Relaxed crystal structures

GeN (P-1), relaxed in r2SCAN:
{"group": "P-1", "cell": {"a": 8.051, "b": 17.589, "c": 6.175, "alpha": 90.64, "beta": 89.39, "gamma": 95.98}, "sites": [["Ge", "2i", 0.8627, 0.3059, 0.101], ["Ge", "2i", 0.8641, 0.312, 0.6042], ["Ge", "2i", 0.0692, 0.1614, 0.1302], ["Ge", "2i", 0.0692, 0.1646, 0.6308], ["Ge", "2i", 0.2599, 0.3262, 0.1516], ["Ge", "2i", 0.2619, 0.3308, 0.6564], ["Ge", "2i", 0.7351, 0.0928, 0.3776], ["Ge", "2i", 0.7356, 0.0922, 0.8761], ["Ge", "2i", 0.5281, 0.2359, 0.3794], ["Ge", "2i", 0.5278, 0.2349, 0.8771], ["Ge", "2i", 0.3366, 0.0694, 0.378], ["Ge", "2i", 0.3363, 0.0689, 0.8766], ["Ge", "2i", 0.894, 0.4469, 0.0849], ["Ge", "2i", 0.8857, 0.4508, 0.475], ["Ge", "2i", 0.3499, 0.4901, 1.0096], ["Ge", "2i", 0.3568, 0.4874, 0.402], ["N", "2i", 0.3163, 0.0125, 0.1262], ["N", "2i", 0.3181, 0.0118, 0.6253], ["N", "2i", 0.8507, 0.1187, 0.1261], ["N", "2i", 0.8521, 0.1192, 0.6262], ["N", "2i", 0.4299, 0.2647, 0.132], ["N", "2i", 0.4285, 0.2664, 0.6342], ["N", "2i", 0.0626, 0.2655, 0.1358], ["N", "2i", 0.0634, 0.2694, 0.6403], ["N", "2i", 0.2778, 0.3837, 0.4052], ["N", "2i", 0.2797, 0.3886, 0.9134], ["N", "2i", 0.7491, 0.2753, 0.3577], ["N", "2i", 0.7478, 0.2749, 0.8535], ["N", "2i", 0.1702, 0.1344, 0.3793], ["N", "2i", 0.1702, 0.1339, 0.877], ["N", "2i", 0.5331, 0.1322, 0.3835], ["N", "2i", 0.5333, 0.1313, 0.8816]]}

GeN (R-3), relaxed in r2SCAN:
{"group": "R-3", "cell": {"a": 14.204, "c": 3.054}, "sites": [["Ge", "18f", 0.2346, 0.105, 0.7292], ["N", "18f", 0.1905, 0.0211, 0.2316]]}

GeN (P-1), relaxed in r2SCAN:
{"group": "P-1", "cell": {"a": 8.051, "b": 44.362, "c": 3.074, "alpha": 90.14, "beta": 89.94, "gamma": 94.19}, "sites": [["Ge", "2i", 0.5996, 0.4096, 0.7311], ["Ge", "2i", 0.1468, 0.4329, 0.2833], ["Ge", "2i", 0.3425, 0.479, 0.4291], ["Ge", "2i", 0.8447, 0.4362, 0.182], ["Ge", "2i", 0.1502, 0.5089, 0.9472], ["Ge", "2i", 0.4009, 0.2777, 0.259], ["Ge", "2i", 0.8375, 0.1204, 0.2537], ["Ge", "2i", 0.2741, 0.963, 0.2485], ["Ge", "2i", 0.7112, 0.8055, 0.2433], ["Ge", "2i", 0.154, 0.6478, 0.2386], ["Ge", "2i", 0.794, 0.288, 0.2603], ["Ge", "2i", 0.2316, 0.1305, 0.2547], ["Ge", "2i", 0.6683, 0.973, 0.2495], ["Ge", "2i", 0.1049, 0.8156, 0.2442], ["Ge", "2i", 0.542, 0.6584, 0.2382], ["Ge", "2i", 0.1807, 0.3786, 0.2696], ["Ge", "2i", 0.6208, 0.2213, 0.2572], ["Ge", "2i", 0.0575, 0.0639, 0.252], ["Ge", "2i", 0.4942, 0.9065, 0.2468], ["Ge", "2i", 0.9315, 0.7489, 0.2414], ["N", "2i", 0.9676, 0.2631, 0.2593], ["N", "2i", 0.4047, 0.1055, 0.2539], ["N", "2i", 0.8414, 0.948, 0.2486], ["N", "2i", 0.2784, 0.7907, 0.2434], ["N", "2i", 0.7239, 0.6355, 0.2316], ["N", "2i", 0.6055, 0.2622, 0.2587], ["N", "2i", 0.0422, 0.1049, 0.2535], ["N", "2i", 0.4789, 0.9475, 0.2483], ["N", "2i", 0.9159, 0.79, 0.2429], ["N", "2i", 0.3573, 0.6315, 0.2471], ["N", "2i", 0.4494, 0.319, 0.2609], ["N", "2i", 0.8825, 0.1618, 0.255], ["N", "2i", 0.3188, 0.0043, 0.2498], ["N", "2i", 0.7556, 0.8469, 0.2446], ["N", "2i", 0.1944, 0.6893, 0.2389], ["N", "2i", 0.9599, 0.3628, 0.2618], ["N", "2i", 0.403, 0.2052, 0.2568], ["N", "2i", 0.84, 0.0477, 0.2516], ["N", "2i", 0.2767, 0.8902, 0.2464], ["N", "2i", 0.7138, 0.7328, 0.2411]]}

GeN (C2/m), relaxed in r2SCAN:
{"group": "C2/m", "cell": {"a": 88.383, "b": 3.075, "c": 8.061, "beta": 91.18}, "sites": [["Ge", "4i", 0.0049, 1, 0.3581], ["Ge", "4i", 0.0118, 1, 0.8947], ["Ge", "4i", 0.0372, 1, 0.762], ["Ge", "4i", 0.0851, 1, 0.1863], ["Ge", "4i", 0.1133, 1, 0.4321], ["Ge", "4i", 0.1183, 1, 0.0417], ["Ge", "4i", 0.1638, 1, 0.699], ["Ge", "4i", 0.1921, 1, 0.9478], ["Ge", "4i", 0.1971, 1, 0.559], ["Ge", "4i", 0.2426, 1, 0.2167], ["Ge", "4i", 0.2709, 1, 0.4655], ["Ge", "4i", 0.2759, 1, 0.0768], ["Ge", "4i", 0.3214, 1, 0.7346], ["Ge", "4i", 0.3497, 1, 0.9834], ["Ge", "4i", 0.3546, 1, 0.5945], ["Ge", "4i", 0.4003, 1, 0.2515], ["Ge", "4i", 0.4291, 1, 0.4977], ["Ge", "4i", 0.4333, 1, 0.1059], ["Ge", "4i", 0.4571, 1, 0.4833], ["Ge", "4i", 0.4735, 1, 0.7427], ["N", "4i", 0.0549, 1, 0.8946], ["N", "4i", 0.0774, 1, 0.3963], ["N", "4i", 0.1056, 1, 0.2191], ["N", "4i", 0.1056, 1, 0.857], ["N", "4i", 0.134, 1, 0.4066], ["N", "4i", 0.1557, 1, 0.908], ["N", "4i", 0.1843, 1, 0.7352], ["N", "4i", 0.1846, 1, 0.3727], ["N", "4i", 0.2128, 1, 0.9243], ["N", "4i", 0.2345, 1, 0.4258], ["N", "4i", 0.2631, 1, 0.253], ["N", "4i", 0.2634, 1, 0.8905], ["N", "4i", 0.2916, 1, 0.4421], ["N", "4i", 0.3133, 1, 0.9436], ["N", "4i", 0.3422, 1, 0.4083], ["N", "4i", 0.3419, 1, 0.7709], ["N", "4i", 0.3704, 1, 0.9603], ["N", "4i", 0.3918, 1, 0.4586], ["N", "4i", 0.4209, 1, 0.2854], ["N", "4i", 0.4211, 1, 0.9201]]}

GeN (P21/m), relaxed in r2SCAN:
{"group": "P2_1/m", "cell": {"a": 8.056, "b": 3.085, "c": 44.051, "beta": 90.63}, "sites": [["Ge", "2e", 0.0055, 0.25, 0.0893], ["Ge", "2e", 0.0259, 0.25, 0.4061], ["Ge", "2e", 0.0449, 0.25, 0.722], ["Ge", "2e", 0.125, 0.25, 0.996], ["Ge", "2e", 0.16, 0.25, 0.1566], ["Ge", "2e", 0.1776, 0.25, 0.4729], ["Ge", "2e", 0.1972, 0.25, 0.7887], ["Ge", "2e", 0.2012, 0.25, 0.9409], ["Ge", "2e", 0.2445, 0.25, 0.0489], ["Ge", "2e", 0.2771, 0.25, 0.305], ["Ge", "2e", 0.2964, 0.25, 0.6208], ["Ge", "2e", 0.5117, 0.25, 0.9378], ["Ge", "2e", 0.5158, 0.25, 0.2482], ["Ge", "2e", 0.5354, 0.25, 0.564], ["Ge", "2e", 0.5534, 0.25, 0.882], ["Ge", "2e", 0.668, 0.25, 0.3149], ["Ge", "2e", 0.6872, 0.25, 0.6308], ["Ge", "2e", 0.767, 0.25, 0.1472], ["Ge", "2e", 0.7868, 0.25, 0.4629], ["Ge", "2e", 0.806, 0.25, 0.779], ["N", "2e", 0.0158, 0.25, 0.7632], ["N", "2e", 0.3041, 0.25, 0.2318], ["N", "2e", 0.3077, 0.25, 0.3465], ["N", "2e", 0.3234, 0.25, 0.5478], ["N", "2e", 0.3268, 0.25, 0.6624], ["N", "2e", 0.3416, 0.25, 0.1315], ["N", "2e", 0.3421, 0.25, 0.8639], ["N", "2e", 0.3597, 0.25, 0.4479], ["N", "2e", 0.379, 0.25, 0.7636], ["N", "2e", 0.4869, 0.25, 0.2894], ["N", "2e", 0.5063, 0.25, 0.6052], ["N", "2e", 0.797, 0.25, 0.1887], ["N", "2e", 0.8139, 0.25, 0.3898], ["N", "2e", 0.8174, 0.25, 0.5044], ["N", "2e", 0.8331, 0.25, 0.7057], ["N", "2e", 0.8359, 0.25, 0.8206], ["N", "2e", 0.85, 0.25, 0.2899], ["N", "2e", 0.8692, 0.25, 0.6058], ["N", "2e", 0.9772, 0.25, 0.1312], ["N", "2e", 0.9968, 0.25, 0.4473]]}

GeN (C2/m), relaxed in r2SCAN:
{"group": "C2/m", "cell": {"a": 14.234, "b": 3.047, "c": 5.182, "beta": 95.25}, "sites": [["Ge", "4i", 0.9393, 0, 0.776], ["Ge", "4i", 0.3417, 0, 0.2524], ["N", "4i", 0.9256, 0, 0.1385], ["N", "4i", 0.3984, 0, 0.6135]]}

GeN (P-1), relaxed in r2SCAN:
{"group": "P-1", "cell": {"a": 6.163, "b": 8.067, "c": 11.351, "alpha": 99.91, "beta": 97.81, "gamma": 90}, "sites": [["Ge", "2i", 0.0185, 0.4156, 0.0806], ["Ge", "2i", 0.0434, 0.1301, 0.9656], ["Ge", "2i", 0.1113, 0.2025, 0.4427], ["Ge", "2i", 0.166, 0.503, 0.6618], ["Ge", "2i", 0.177, 0.1191, 0.7068], ["Ge", "2i", 0.3219, 0.8809, 0.287], ["Ge", "2i", 0.3347, 0.4976, 0.3371], ["Ge", "2i", 0.3894, 0.7979, 0.5548], ["Ge", "2i", 0.4394, 0.1301, 0.9657], ["Ge", "2i", 0.4784, 0.5844, 0.9196], ["N", "2i", 0.0469, 0.8688, 0.1994], ["N", "2i", 0.0959, 0.401, 0.3824], ["N", "2i", 0.1514, 0.9132, 0.6044], ["N", "2i", 0.1526, 0.2752, 0.6067], ["N", "2i", 0.2073, 0.5316, 0.828], ["N", "2i", 0.293, 0.4667, 0.1711], ["N", "2i", 0.3483, 0.7263, 0.3901], ["N", "2i", 0.3485, 0.0858, 0.393], ["N", "2i", 0.4044, 0.5995, 0.6162], ["N", "2i", 0.4474, 0.1316, 0.8009]]}
